Relaxed structures from a DFT study of Si on Sn's site in SnO2 (P42/mnm)

They can include metastable forms and reference structures, such as a clean host or a free molecule. Learned potentials proposed many of the starting structures, and made any amorphous part.

A periodic cell (O80SiSn39, charge +1, net moment 1 μB), relaxed in HSE06:
120
Lattice="9.5091 -4.7546 -6.3757 -4.7546 -9.5091 6.3757 -9.5091 4.7546 -6.3757" pbc="T T T"
O 0.923 -0.947 -11.147
O 1.504 -3.334 -9.588
Sn 0.002 -0.011 -9.565
O -1.509 -1.415 -9.53
O -3.299 1.445 -9.534
O -3.836 -5.677 -7.972
O -0.922 -3.81 -7.977
O 3.852 -3.847 -8.011
Sn 2.401 -2.397 -7.979
O 0.94 -0.931 -7.983
Sn -2.408 -2.352 -7.939
O -3.927 -0.867 -7.726
O -5.618 0.827 -7.728
O -3.291 -8.064 -6.375
O -1.454 -6.213 -6.375
O 3.303 -6.213 -6.375
Sn -4.76 -4.768 -6.375
Sn 4.751 -4.763 -6.375
Sn -0.012 -4.736 -6.375
O -3.282 -3.334 -6.375
O 1.474 -3.305 -6.375
O 6.202 -3.313 -6.375
O -1.43 -1.461 -6.375
O -6.148 -1.385 -6.375
Si -4.917 -0.164 -6.375
Sn 0.035 -0.023 -6.375
O -3.415 1.329 -6.375
O -8.09 1.469 -6.375
Sn -9.492 4.732 -6.375
O -3.927 -0.867 -5.024
O -5.618 0.827 -5.023
O -5.676 -8.6 -4.781
O -0.912 -8.592 -4.772
O 3.816 -8.599 -4.781
Sn -7.135 -7.154 -4.791
Sn -2.378 -7.133 -4.78
Sn 2.374 -7.12 -4.779
Sn 7.118 -7.111 -4.772
O -3.836 -5.677 -4.778
O 0.92 -5.669 -4.781
O -5.678 -3.819 -4.794
O -0.922 -3.81 -4.773
Sn -7.129 -2.361 -4.784
Sn -2.408 -2.352 -4.811
Sn 2.401 -2.397 -4.771
O -8.592 -0.915 -4.791
O 0.94 -0.931 -4.767
Sn -7.105 2.342 -4.809
O 5.665 -5.662 -4.738
O 3.852 -3.847 -4.739
Sn -4.752 0 -3.282
O -1.407 -11.022 -3.219
Sn 0.011 -9.52 -3.189
Sn 4.757 -9.491 -3.178
O -3.305 -8.056 -3.184
O 1.465 -8.056 -3.187
O 6.173 -8.001 -3.162
O -6.202 -6.207 -3.216
O -1.459 -6.209 -3.186
O 3.308 -6.199 -3.166
Sn -9.498 -4.765 -3.185
Sn -4.752 -4.737 -3.197
Sn -0.004 -4.749 -3.188
O -8.044 -3.301 -3.187
O 1.503 -3.334 -3.162
O -3.336 -3.247 -3.213
O -10.969 -1.455 -3.189
O -6.201 -1.445 -3.208
O -1.509 -1.415 -3.221
Sn -9.513 0.006 -3.186
Sn 0.002 -0.011 -3.185
O -3.299 1.445 -3.217
Sn 4.757 -4.755 -3.093
Sn 2.374 -11.908 -1.583
O 0.932 -10.437 -1.594
O -5.696 -8.601 -1.569
O -0.919 -8.6 -1.596
O 3.831 -8.574 -1.581
Sn -7.089 -7.106 -1.636
Sn -2.377 -7.134 -1.596
Sn 2.38 -7.116 -1.591
O -8.583 -5.713 -1.569
O -3.847 -5.674 -1.595
O 0.917 -5.67 -1.584
O -10.421 -3.838 -1.603
O -5.693 -3.844 -1.594
O -0.942 -3.821 -1.605
Sn -11.887 -2.378 -1.594
Sn -7.135 -2.366 -1.596
Sn -2.391 -2.356 -1.603
Sn 2.404 -2.412 -1.566
O -8.59 -0.914 -1.593
O -3.844 -0.908 -1.636
O 0.923 -0.947 -1.603
O -1.44 -10.98 0
O 3.295 -10.979 0.001
Sn 0.008 -9.511 0.001
O -3.297 -8.056 0.001
O 1.474 -8.029 0.001
O -10.971 -6.19 0
O -6.235 -6.248 0.001
O -1.467 -6.208 0.001
Sn -9.512 -4.737 0.001
Sn -4.752 -4.743 0.001
Sn -0.026 -4.743 0.001
O -8.05 -3.297 0.001
O -3.315 -3.277 0.001
O -1.471 -1.446 0.001
O 0.932 -10.437 1.595
O -5.696 -8.601 1.571
O -0.919 -8.6 1.597
Sn -7.089 -7.106 1.637
Sn -2.377 -7.134 1.597
O -8.583 -5.713 1.57
O -3.847 -5.674 1.596
O -0.942 -3.821 1.606
O -1.407 -11.022 3.22
O -3.305 -8.056 3.185
O -6.203 -6.207 3.217
O -5.676 -8.6 4.782

A periodic cell (O80SiSn39), relaxed in HSE06:
120
Lattice="9.5091 -4.7546 -6.3757 -4.7546 -9.5091 6.3757 -9.5091 4.7546 -6.3757" pbc="T T T"
O 0.927 -0.949 -11.146
O 1.506 -3.326 -9.584
Sn 0.002 -0.014 -9.564
O -3.313 1.434 -9.556
O -1.506 -1.43 -9.543
O -3.85 -5.691 -7.977
O -0.927 -3.807 -7.98
O 3.849 -3.841 -8.003
Sn 2.407 -2.383 -7.976
O 0.942 -0.933 -7.979
Sn -2.421 -2.346 -7.946
O -3.902 -0.858 -7.761
O -5.607 0.857 -7.762
O -3.289 -8.068 -6.375
O -1.465 -6.197 -6.375
O 3.298 -6.207 -6.375
Sn -4.758 -4.766 -6.375
Sn 4.755 -4.755 -6.375
Sn -0.015 -4.724 -6.375
O -3.284 -3.337 -6.375
O 1.476 -3.297 -6.375
O 6.212 -3.304 -6.375
O -1.427 -1.481 -6.375
O -6.091 -1.332 -6.375
Si -4.754 -0.001 -6.375
Sn 0.016 -0.02 -6.375
O -3.418 1.33 -6.375
O -8.082 1.479 -6.375
Sn -9.494 4.722 -6.375
O -3.902 -0.858 -4.989
O -5.607 0.856 -4.99
O -5.671 -8.602 -4.784
O -0.904 -8.575 -4.774
O 3.812 -8.595 -4.784
Sn -7.124 -7.145 -4.778
Sn -2.377 -7.133 -4.78
Sn 2.37 -7.12 -4.777
Sn 7.102 -7.128 -4.774
O -3.85 -5.691 -4.774
O 0.916 -5.663 -4.784
O -5.679 -3.827 -4.79
O -0.927 -3.807 -4.771
Sn 2.407 -2.383 -4.774
Sn -7.082 -2.314 -4.806
Sn -2.42 -2.346 -4.805
O -8.582 -0.899 -4.79
O 0.942 -0.933 -4.772
Sn -7.089 2.344 -4.804
O 5.66 -5.669 -4.748
O 3.849 -3.841 -4.748
Sn -4.754 -0.001 -3.273
O -1.407 -10.999 -3.212
Sn 0.028 -9.5 -3.188
Sn 4.727 -9.52 -3.187
O -3.296 -8.061 -3.185
O 1.475 -8.027 -3.166
O 6.161 -8.021 -3.164
O -6.23 -6.238 -3.167
O -1.459 -6.204 -3.185
O 3.313 -6.19 -3.18
Sn -4.782 -4.766 -3.188
Sn -9.481 -4.745 -3.187
Sn -0.002 -4.742 -3.188
O -8.034 -3.272 -3.208
O -3.347 -3.266 -3.211
O 1.505 -3.326 -3.167
O -10.968 -1.45 -3.19
O -6.196 -1.435 -3.195
O -1.505 -1.43 -3.208
Sn -9.511 0.012 -3.187
Sn 0.002 -0.014 -3.187
O -3.313 1.434 -3.195
Sn 4.754 -4.755 -3.102
Sn 2.385 -11.899 -1.598
O 0.942 -10.424 -1.591
O -5.682 -8.612 -1.585
O -0.91 -8.589 -1.593
O 3.83 -8.581 -1.585
Sn -7.182 -7.196 -1.57
Sn -2.377 -7.133 -1.595
Sn 2.427 -7.069 -1.569
O -8.584 -5.684 -1.585
O -3.844 -5.676 -1.592
O 0.927 -5.653 -1.585
O -10.414 -3.82 -1.601
O -5.697 -3.841 -1.591
O -0.942 -3.824 -1.603
Sn -11.886 -2.378 -1.595
Sn -7.139 -2.366 -1.598
Sn -2.407 -2.373 -1.601
Sn 2.42 -2.41 -1.571
O -8.593 -0.908 -1.591
O -3.849 -0.915 -1.627
O 0.927 -0.949 -1.605
O -1.428 -10.967 0
O 3.3 -10.976 0
Sn 0.028 -9.493 0
O -3.295 -8.059 0
O 1.493 -8.001 0
O -6.248 -6.264 0
O -10.98 -6.174 0
O -1.46 -6.206 0
Sn -4.783 -4.772 0
Sn -9.505 -4.745 0
Sn -0.016 -4.736 0
O -8.055 -3.289 0
O -3.327 -3.298 0
O -1.476 -1.459 0
O 0.942 -10.424 1.592
O -5.682 -8.612 1.586
O -0.91 -8.589 1.593
Sn -7.182 -7.196 1.57
Sn -2.377 -7.133 1.595
O -8.584 -5.684 1.586
O -3.844 -5.676 1.593
O -0.942 -3.824 1.604
O -1.407 -10.999 3.212
O -3.296 -8.061 3.186
O -6.23 -6.238 3.167
O -5.671 -8.602 4.785

A periodic cell (O80SiSn39, charge +1, net moment 1 μB), relaxed in DD-r2SCAN (24.3% exact exchange):
120
Lattice="9.4416 -4.7208 -6.343 -4.7208 -9.4416 6.343 -9.4416 4.7208 -6.343" pbc="T T T"
O 0.92 -0.941 -11.09
O 1.491 -3.31 -9.539
O -1.497 -1.398 -9.48
Sn 0.002 -0.008 -9.516
O -3.276 1.437 -9.483
O 3.823 -3.815 -7.97
O -3.806 -5.634 -7.931
O -0.919 -3.775 -7.937
Sn 2.383 -2.377 -7.938
Sn -2.393 -2.329 -7.898
O 0.936 -0.924 -7.943
O -3.899 -0.861 -7.687
O -5.582 0.825 -7.688
O -3.269 -8.006 -6.343
O -1.442 -6.163 -6.343
O 3.282 -6.163 -6.343
Sn -4.727 -4.731 -6.343
Sn -0.014 -4.698 -6.343
Sn 4.717 -4.726 -6.343
O -3.261 -3.308 -6.343
O 1.461 -3.281 -6.343
O 6.156 -3.289 -6.343
O -6.109 -1.376 -6.343
O -1.421 -1.442 -6.343
Si -4.89 -0.166 -6.343
Sn 0.036 -0.021 -6.343
O -3.383 1.331 -6.343
O -8.034 1.459 -6.343
Sn -9.423 4.701 -6.343
O -3.899 -0.862 -4.998
O -5.582 0.825 -4.997
O -5.637 -8.535 -4.757
O 3.787 -8.532 -4.756
Sn -7.085 -7.101 -4.767
Sn -2.361 -7.079 -4.756
Sn 2.358 -7.065 -4.754
O -3.806 -5.634 -4.754
O 0.914 -5.627 -4.757
O -5.64 -3.787 -4.77
Sn -7.082 -2.344 -4.759
Sn -2.393 -2.329 -4.787
O -8.531 -0.908 -4.766
Sn -7.053 2.326 -4.785
O -0.909 -8.526 -4.747
Sn 7.068 -7.056 -4.748
O 5.626 -5.62 -4.714
O -0.919 -3.775 -4.749
O 3.823 -3.815 -4.715
Sn 2.383 -2.377 -4.747
O 0.936 -0.924 -4.743
Sn -4.718 0.003 -3.265
O -1.395 -10.94 -3.203
Sn 0.01 -9.45 -3.173
Sn 4.725 -9.419 -3.161
O -3.285 -7.997 -3.168
O 1.451 -7.999 -3.172
O -6.155 -6.156 -3.203
O -1.447 -6.16 -3.17
Sn -9.432 -4.73 -3.169
Sn -4.717 -4.698 -3.181
Sn -0.005 -4.711 -3.172
O -7.991 -3.278 -3.17
O -3.314 -3.221 -3.196
O -10.889 -1.439 -3.172
O -6.157 -1.43 -3.193
O -1.497 -1.398 -3.205
Sn -9.447 0.01 -3.17
Sn 0.002 -0.008 -3.169
O -3.276 1.437 -3.202
O 6.128 -7.942 -3.146
O 3.285 -6.15 -3.15
Sn 4.724 -4.717 -3.077
O 1.49 -3.31 -3.146
Sn 2.356 -11.822 -1.575
O 0.926 -10.363 -1.586
O -5.657 -8.533 -1.561
O -0.916 -8.535 -1.589
O 3.802 -8.508 -1.572
Sn -2.36 -7.08 -1.588
Sn 2.36 -7.065 -1.584
Sn -7.032 -7.046 -1.63
O -8.52 -5.671 -1.56
O -3.817 -5.632 -1.588
O 0.911 -5.629 -1.576
O -10.35 -3.806 -1.595
O -5.655 -3.811 -1.587
O -0.937 -3.788 -1.597
Sn -11.803 -2.358 -1.586
Sn 2.388 -2.395 -1.558
Sn -7.084 -2.345 -1.588
Sn -2.374 -2.335 -1.595
O -8.528 -0.906 -1.585
O -3.815 -0.899 -1.628
O 0.92 -0.941 -1.596
O -1.428 -10.898 0
O 3.274 -10.896 0
Sn 0.007 -9.441 0
O -3.276 -7.997 0
O 1.458 -7.974 0
O -6.185 -6.194 0
O -1.455 -6.159 0
O -10.889 -6.143 0
Sn -9.446 -4.699 0
Sn -4.718 -4.705 0
Sn -0.027 -4.706 0
O -7.995 -3.271 0
O -3.293 -3.251 0
O -1.458 -1.43 0
O 0.926 -10.363 1.587
O -5.657 -8.533 1.561
O -0.916 -8.535 1.589
Sn -2.36 -7.08 1.589
Sn -7.032 -7.046 1.631
O -8.52 -5.671 1.561
O -3.817 -5.632 1.589
O -0.937 -3.788 1.598
O -1.395 -10.94 3.204
O -3.285 -7.997 3.169
O -6.155 -6.156 3.203
O -5.637 -8.535 4.758

A periodic cell (O80SiSn39), relaxed in DD-r2SCAN (24.3% exact exchange):
120
Lattice="9.4416 -4.7208 -6.343 -4.7208 -9.4416 6.343 -9.4416 4.7208 -6.343" pbc="T T T"
O 0.922 -0.945 -11.089
O 1.493 -3.304 -9.534
O -1.494 -1.417 -9.494
Sn 0.001 -0.013 -9.515
O -3.291 1.422 -9.508
O 3.819 -3.811 -7.961
O -3.822 -5.652 -7.936
O -0.923 -3.776 -7.94
Sn 2.389 -2.365 -7.935
Sn -2.404 -2.328 -7.906
O 0.936 -0.927 -7.938
O -3.873 -0.854 -7.724
O -5.57 0.854 -7.724
O -3.267 -8.013 -6.343
O 3.275 -6.159 -6.343
O -1.455 -6.15 -6.343
Sn -4.725 -4.731 -6.343
Sn -0.017 -4.689 -6.343
Sn 4.72 -4.721 -6.343
O -3.263 -3.314 -6.343
O 1.463 -3.275 -6.343
O 6.166 -3.282 -6.343
O -1.416 -1.466 -6.343
O -6.046 -1.319 -6.343
Si -4.721 0 -6.343
Sn 0.016 -0.019 -6.343
O -3.397 1.319 -6.343
O -8.026 1.466 -6.343
Sn -9.426 4.689 -6.343
O -3.873 -0.854 -4.961
O -5.57 0.854 -4.962
O -5.632 -8.538 -4.76
O 3.783 -8.531 -4.76
Sn -7.074 -7.094 -4.753
Sn -2.361 -7.081 -4.756
Sn 2.352 -7.069 -4.753
Sn 7.052 -7.077 -4.75
O 0.91 -5.624 -4.76
O -5.641 -3.796 -4.766
Sn 2.389 -2.365 -4.75
Sn -7.033 -2.298 -4.781
Sn -2.404 -2.328 -4.78
O -8.52 -0.894 -4.766
Sn -7.039 2.328 -4.78
O -0.9 -8.511 -4.749
O -3.822 -5.652 -4.749
O 5.621 -5.631 -4.725
O -0.923 -3.776 -4.746
O 3.819 -3.811 -4.725
O 0.936 -0.927 -4.747
Sn -4.721 0 -3.255
O -1.396 -10.918 -3.195
Sn 4.693 -9.452 -3.171
Sn 0.027 -9.432 -3.171
O -3.275 -8.005 -3.169
O 1.463 -7.972 -3.15
O -6.185 -6.19 -3.15
O -1.447 -6.157 -3.169
O 3.289 -6.143 -3.165
Sn -9.415 -4.711 -3.171
Sn -4.749 -4.731 -3.171
Sn -0.002 -4.708 -3.172
O -7.979 -3.252 -3.192
O 1.493 -3.304 -3.151
O -3.326 -3.245 -3.195
O -10.889 -1.436 -3.174
O -6.152 -1.423 -3.178
O -1.494 -1.417 -3.191
Sn -9.444 0.013 -3.17
Sn 0.001 -0.013 -3.17
O -3.291 1.422 -3.178
O 6.116 -7.966 -3.148
Sn 4.72 -4.721 -3.088
Sn 2.367 -11.814 -1.589
O 0.936 -10.352 -1.583
O -5.644 -8.548 -1.577
O -0.906 -8.525 -1.585
O 3.801 -8.517 -1.577
Sn -7.131 -7.144 -1.562
Sn -2.361 -7.081 -1.587
Sn 2.409 -7.018 -1.562
O -8.523 -5.646 -1.577
O -3.816 -5.638 -1.584
O 0.922 -5.615 -1.577
O -10.342 -3.79 -1.594
O -5.658 -3.81 -1.583
O -0.937 -3.794 -1.595
Sn -11.803 -2.36 -1.587
Sn -2.39 -2.356 -1.592
Sn 2.403 -2.393 -1.563
Sn -7.089 -2.348 -1.589
O -8.532 -0.903 -1.582
O -3.821 -0.91 -1.618
O 0.922 -0.945 -1.597
O -1.417 -10.886 0
O 3.278 -10.895 0
Sn 0.028 -9.424 0
O -3.273 -8.003 0
O 1.48 -7.947 0
O -6.202 -6.216 0
O -1.449 -6.159 0
O -10.9 -6.128 0
Sn -9.439 -4.711 0
Sn -4.75 -4.739 0
Sn -0.017 -4.702 0
O -8 -3.268 0
O -3.305 -3.277 0
O -1.464 -1.446 0
O 0.936 -10.352 1.583
O -5.644 -8.548 1.577
O -0.906 -8.525 1.585
Sn -7.131 -7.144 1.562
Sn -2.361 -7.081 1.587
O -8.523 -5.646 1.577
O -3.816 -5.638 1.585
O -0.937 -3.794 1.595
O -1.396 -10.918 3.195
O -3.275 -8.005 3.169
O -6.185 -6.19 3.151
O -5.632 -8.538 4.761

A periodic cell (O80SiSn39), relaxed in r2SCAN:
120
Lattice="9.5192 -4.7596 -6.4013 -4.7596 -9.5192 6.4013 -9.5192 4.7596 -6.4013" pbc="T T T"
O 0.929 -0.952 -11.19
O 1.507 -3.331 -9.622
O -1.508 -1.428 -9.582
Sn 0.001 -0.013 -9.603
O -3.317 1.435 -9.595
O -3.854 -5.698 -8.009
O -0.93 -3.807 -8.014
O 3.852 -3.844 -8.034
Sn 2.409 -2.385 -8.009
Sn -2.424 -2.347 -7.978
O 0.944 -0.934 -8.011
O -3.906 -0.859 -7.79
O -5.614 0.859 -7.791
O -3.293 -8.078 -6.401
O -1.468 -6.201 -6.401
O 3.301 -6.211 -6.401
Sn -4.764 -4.77 -6.401
Sn 4.759 -4.76 -6.401
Sn -0.017 -4.727 -6.401
O -3.287 -3.343 -6.401
O 1.476 -3.301 -6.401
O 6.217 -3.308 -6.401
O -1.426 -1.482 -6.401
O -6.095 -1.33 -6.401
Si -4.76 0 -6.401
Sn 0.017 -0.019 -6.401
O -3.425 1.33 -6.401
O -8.095 1.482 -6.401
Sn -9.503 4.727 -6.401
O -3.906 -0.859 -5.011
O -5.614 0.859 -5.012
O -5.678 -8.61 -4.804
O -0.906 -8.581 -4.793
O 3.814 -8.603 -4.804
Sn -7.132 -7.152 -4.797
Sn -2.38 -7.139 -4.8
Sn 2.371 -7.127 -4.797
Sn 7.109 -7.135 -4.794
O -3.854 -5.698 -4.793
O 0.917 -5.669 -4.804
O 5.666 -5.676 -4.768
O -5.687 -3.83 -4.81
O -0.93 -3.807 -4.789
O 3.852 -3.844 -4.768
Sn 2.409 -2.385 -4.794
Sn -7.09 -2.316 -4.825
Sn -2.424 -2.347 -4.824
O -8.591 -0.9 -4.81
O 0.944 -0.934 -4.791
Sn -7.096 2.347 -4.824
Sn -4.76 0 -3.286
O -1.406 -11.01 -3.225
Sn 0.028 -9.509 -3.201
Sn 4.731 -9.53 -3.2
O -3.301 -8.07 -3.198
O 1.475 -8.036 -3.178
O 6.165 -8.028 -3.176
O -6.236 -6.243 -3.179
O -1.46 -6.209 -3.198
O 3.316 -6.195 -3.194
Sn -4.788 -4.77 -3.201
Sn -9.492 -4.749 -3.2
Sn -0.002 -4.747 -3.201
O -8.044 -3.276 -3.222
O -3.355 -3.269 -3.224
O 1.507 -3.331 -3.18
O -10.979 -1.449 -3.203
O -6.203 -1.435 -3.207
O -1.508 -1.428 -3.221
Sn -9.522 0.013 -3.199
Sn 0.001 -0.013 -3.199
O -3.317 1.435 -3.207
Sn 4.759 -4.76 -3.115
Sn 2.387 -11.911 -1.604
O 0.945 -10.436 -1.597
O -5.689 -8.619 -1.591
O -0.914 -8.597 -1.599
O 3.832 -8.589 -1.591
Sn -7.19 -7.203 -1.576
Sn -2.38 -7.139 -1.601
Sn 2.429 -7.076 -1.576
O -8.592 -5.69 -1.591
O -3.847 -5.682 -1.599
O 0.928 -5.66 -1.591
O -10.426 -3.822 -1.608
O -5.705 -3.843 -1.597
O -0.945 -3.826 -1.61
Sn -11.9 -2.38 -1.601
Sn -7.148 -2.368 -1.604
Sn -2.41 -2.375 -1.607
Sn 2.423 -2.413 -1.577
O 0.929 -0.952 -1.612
O -8.602 -0.91 -1.597
O -3.853 -0.916 -1.633
O -1.428 -10.977 0
O 3.304 -10.986 0
Sn 0.028 -9.502 0
O -3.3 -8.068 0
O 1.493 -8.01 0
O -6.253 -6.269 0
O -10.993 -6.176 0
O -1.461 -6.211 0
Sn -4.789 -4.777 0
Sn -9.516 -4.749 0
Sn -0.018 -4.74 0
O -8.065 -3.293 0
O -3.333 -3.302 0
O -1.477 -1.459 0
O 0.945 -10.436 1.598
O -5.689 -8.619 1.591
O -0.914 -8.597 1.6
Sn -7.19 -7.203 1.576
Sn -2.38 -7.139 1.602
O -8.592 -5.69 1.591
O -3.847 -5.682 1.6
O -0.945 -3.826 1.61
O -1.406 -11.01 3.225
O -3.301 -8.07 3.198
O -6.236 -6.243 3.179
O -5.678 -8.61 4.805

A periodic cell (O80SiSn39, charge +1, net moment 1 μB), relaxed in HSEsol:
120
Lattice="9.4363 -4.7181 -6.3447 -4.7181 -9.4363 6.3447 -9.4363 4.7181 -6.3447" pbc="T T T"
O 0.917 -0.939 -11.092
O 1.493 -3.307 -9.541
O -1.498 -1.401 -9.486
Sn 0 -0.007 -9.519
O -3.276 1.435 -9.491
O 3.822 -3.813 -7.971
O -3.807 -5.632 -7.934
O -0.916 -3.775 -7.94
Sn 2.383 -2.373 -7.94
Sn -2.389 -2.33 -7.902
O 0.934 -0.922 -7.945
O -3.887 -0.854 -7.694
O -5.571 0.834 -7.695
O -3.265 -8.002 -6.344
O -1.444 -6.159 -6.344
O 3.278 -6.162 -6.344
Sn -4.723 -4.727 -6.344
Sn -0.013 -4.695 -6.344
Sn 4.714 -4.723 -6.344
O -3.258 -3.305 -6.344
O 1.462 -3.276 -6.344
O 6.154 -3.285 -6.344
O -6.09 -1.36 -6.344
O -1.416 -1.45 -6.344
Si -4.856 -0.136 -6.344
Sn 0.035 -0.022 -6.344
O -3.415 1.297 -6.344
O -8.026 1.46 -6.344
Sn -9.419 4.697 -6.344
O -3.887 -0.854 -4.994
O -5.571 0.834 -4.994
O -5.633 -8.531 -4.759
O 3.782 -8.532 -4.759
Sn -7.08 -7.095 -4.768
Sn -2.36 -7.075 -4.757
Sn 2.355 -7.063 -4.755
O -3.807 -5.632 -4.754
O 0.913 -5.622 -4.759
O -5.634 -3.786 -4.771
Sn -7.068 -2.334 -4.764
Sn -2.39 -2.33 -4.786
O -8.524 -0.904 -4.768
Sn -7.049 2.329 -4.784
O -0.905 -8.52 -4.747
Sn 7.062 -7.055 -4.75
O 5.622 -5.617 -4.717
O -0.917 -3.775 -4.749
O 3.822 -3.813 -4.718
Sn 2.383 -2.373 -4.749
O 0.934 -0.922 -4.743
Sn -4.715 0.003 -3.262
O -1.395 -10.931 -3.202
Sn 0.013 -9.442 -3.173
Sn 4.717 -9.418 -3.163
O -3.282 -7.992 -3.168
O 1.455 -7.989 -3.169
O -6.157 -6.158 -3.196
O -1.448 -6.157 -3.17
O 3.285 -6.146 -3.153
Sn -9.424 -4.723 -3.171
Sn -4.719 -4.7 -3.181
Sn -0.003 -4.709 -3.173
O -7.981 -3.271 -3.175
O -3.314 -3.22 -3.196
O -10.884 -1.439 -3.174
O -6.151 -1.428 -3.191
O -1.497 -1.401 -3.203
Sn -9.44 0.009 -3.171
Sn 0 -0.008 -3.17
O -3.276 1.435 -3.197
O 6.122 -7.938 -3.147
Sn 4.721 -4.715 -3.082
O 1.493 -3.307 -3.147
Sn 2.357 -11.813 -1.576
O 0.927 -10.354 -1.586
O -5.658 -8.535 -1.561
O -0.913 -8.529 -1.588
O 3.802 -8.504 -1.573
Sn -7.044 -7.057 -1.626
Sn -2.359 -7.076 -1.588
Sn 2.368 -7.052 -1.58
O -8.52 -5.669 -1.561
O -3.82 -5.631 -1.587
O 0.913 -5.622 -1.576
O -10.341 -3.801 -1.597
O -5.654 -3.814 -1.585
O -0.935 -3.788 -1.597
Sn -11.796 -2.356 -1.587
Sn 2.387 -2.389 -1.56
Sn -7.081 -2.344 -1.589
Sn -2.374 -2.337 -1.594
O -8.523 -0.904 -1.585
O -3.815 -0.899 -1.626
O 0.917 -0.939 -1.596
O -1.427 -10.889 0
O 3.272 -10.889 0
Sn 0.01 -9.431 0
O -3.274 -7.992 0
O 1.464 -7.962 0
O -6.195 -6.204 0
O -1.456 -6.156 0
O -10.889 -6.134 0
Sn -9.442 -4.696 0
Sn -4.722 -4.709 0
Sn -0.026 -4.702 0
O -7.99 -3.269 0
O -3.293 -3.253 0
O -1.459 -1.433 0
O 0.927 -10.353 1.586
O -5.658 -8.535 1.562
O -0.913 -8.529 1.589
Sn -7.044 -7.057 1.627
Sn -2.359 -7.076 1.589
O -8.521 -5.669 1.562
O -3.82 -5.631 1.588
O -0.935 -3.788 1.598
O -1.395 -10.931 3.203
O -3.282 -7.992 3.169
O -6.157 -6.158 3.197
O -5.633 -8.531 4.76

A periodic cell (O80SiSn39), relaxed in HSEsol:
120
Lattice="9.4363 -4.7181 -6.3447 -4.7181 -9.4363 6.3447 -9.4363 4.7181 -6.3447" pbc="T T T"
O 0.921 -0.944 -11.091
O 1.493 -3.301 -9.536
O -1.495 -1.417 -9.497
Sn 0.001 -0.013 -9.518
O -3.288 1.423 -9.511
O 3.818 -3.811 -7.964
O -3.821 -5.648 -7.939
O -0.922 -3.774 -7.942
Sn 2.388 -2.363 -7.938
Sn -2.403 -2.326 -7.908
O 0.936 -0.925 -7.94
O -3.871 -0.853 -7.725
O -5.566 0.852 -7.725
O -3.264 -8.008 -6.344
O 3.272 -6.157 -6.345
O -1.455 -6.147 -6.345
Sn -4.722 -4.729 -6.345
Sn -0.017 -4.685 -6.345
Sn 4.718 -4.718 -6.345
O -3.259 -3.312 -6.344
O 1.463 -3.272 -6.345
O 6.163 -3.279 -6.344
O -1.415 -1.468 -6.345
O -6.042 -1.319 -6.345
Si -4.719 0 -6.345
Sn 0.016 -0.019 -6.345
O -3.395 1.319 -6.344
O -8.023 1.468 -6.344
Sn -9.42 4.685 -6.345
O -3.871 -0.853 -4.964
O -5.566 0.852 -4.964
O -5.628 -8.535 -4.762
O -0.898 -8.507 -4.75
O 3.781 -8.528 -4.761
Sn -7.07 -7.09 -4.754
Sn -2.36 -7.077 -4.757
Sn 2.351 -7.065 -4.754
Sn 7.047 -7.073 -4.751
O -3.821 -5.648 -4.75
O 0.909 -5.619 -4.762
O -5.637 -3.795 -4.767
Sn 2.388 -2.363 -4.752
Sn -7.028 -2.295 -4.783
Sn -2.403 -2.326 -4.781
O -8.515 -0.892 -4.767
Sn -7.034 2.326 -4.781
O 5.617 -5.626 -4.725
O -0.922 -3.774 -4.747
O 3.818 -3.811 -4.726
O 0.936 -0.925 -4.749
Sn -4.719 0 -3.256
O -1.394 -10.914 -3.196
Sn 0.028 -9.426 -3.172
Sn 4.689 -9.447 -3.172
O -3.272 -8 -3.17
O 1.463 -7.966 -3.15
O -6.182 -6.189 -3.15
O -1.447 -6.155 -3.17
O 3.287 -6.141 -3.166
Sn -9.409 -4.708 -3.172
Sn -4.747 -4.728 -3.172
Sn -0.002 -4.705 -3.173
O 1.493 -3.301 -3.153
O -7.974 -3.247 -3.194
O -3.325 -3.241 -3.196
O -10.883 -1.437 -3.175
O -6.149 -1.423 -3.178
O -1.495 -1.417 -3.192
Sn -9.439 0.013 -3.171
Sn 0.001 -0.013 -3.171
O -3.288 1.423 -3.178
O 6.111 -7.959 -3.149
Sn 4.717 -4.718 -3.088
Sn 2.366 -11.808 -1.59
O 0.936 -10.345 -1.583
O -5.64 -8.545 -1.577
O -0.905 -8.522 -1.585
O 3.799 -8.514 -1.577
Sn -7.127 -7.141 -1.562
Sn -2.36 -7.077 -1.587
Sn 2.408 -7.013 -1.562
O -8.518 -5.641 -1.577
O -3.814 -5.633 -1.585
O 0.921 -5.61 -1.577
O -10.335 -3.789 -1.594
O -5.655 -3.81 -1.583
O -0.937 -3.793 -1.596
Sn -11.796 -2.359 -1.587
Sn -2.389 -2.355 -1.593
Sn 2.402 -2.392 -1.564
Sn -7.086 -2.347 -1.59
O -8.528 -0.901 -1.582
O -3.82 -0.908 -1.619
O 0.921 -0.944 -1.598
O -1.416 -10.881 0
O 3.275 -10.89 0
Sn 0.028 -9.419 0
O -3.271 -7.997 0
O 1.48 -7.94 0
O -6.199 -6.215 0
O -1.448 -6.157 0
O -10.896 -6.124 0
Sn -9.433 -4.708 0
Sn -4.748 -4.736 0
Sn -0.017 -4.699 0
O -7.995 -3.264 0
O -3.304 -3.274 0
O -1.464 -1.447 0
O 0.936 -10.345 1.584
O -5.64 -8.545 1.578
O -0.905 -8.522 1.585
Sn -7.127 -7.141 1.562
Sn -2.36 -7.077 1.588
O -8.518 -5.641 1.578
O -3.814 -5.633 1.585
O -0.937 -3.793 1.596
O -1.395 -10.914 3.196
O -3.272 -8 3.17
O -6.182 -6.189 3.151
O -5.628 -8.535 4.762
